Relaxed point defects in ThY2Pd (Pnma)

Each is one defect in a periodic cell, named by the atoms that it adds and removes. Nearby atoms may have rearranged, and its site needn't be the most stable one. Unless it was free, the lattice is the bulk crystal's, which may come from another functional.

One interstitial H atom (HPd4Th4Y8, net moment 1.8 μB), relaxed in r2SCAN with the lattice free:
17
Lattice="0.0145 -0.0379 6.5121 7.0458 -0.0057 0.0151 -0.0082 10.1003 -0.0563" pbc="T T T"
Pd 4.415 7.464 0.491
Th 0.253 2.489 1.006
Y 2.307 9.411 1.002
Y 2.264 5.642 1.099
Y 5.819 9.403 2.14
Y 5.818 5.612 2.212
Th 3.784 2.461 2.307
Pd 0.898 7.551 2.839
Pd 6.255 2.446 3.711
Th 3.346 7.534 4.256
Y 1.375 0.586 4.384
Y 1.339 4.337 4.351
H 2.91 9.522 5.346
Y 4.873 4.323 5.435
Y 4.844 0.564 5.46
Th 6.807 7.451 5.512
Pd 2.733 2.538 6.142
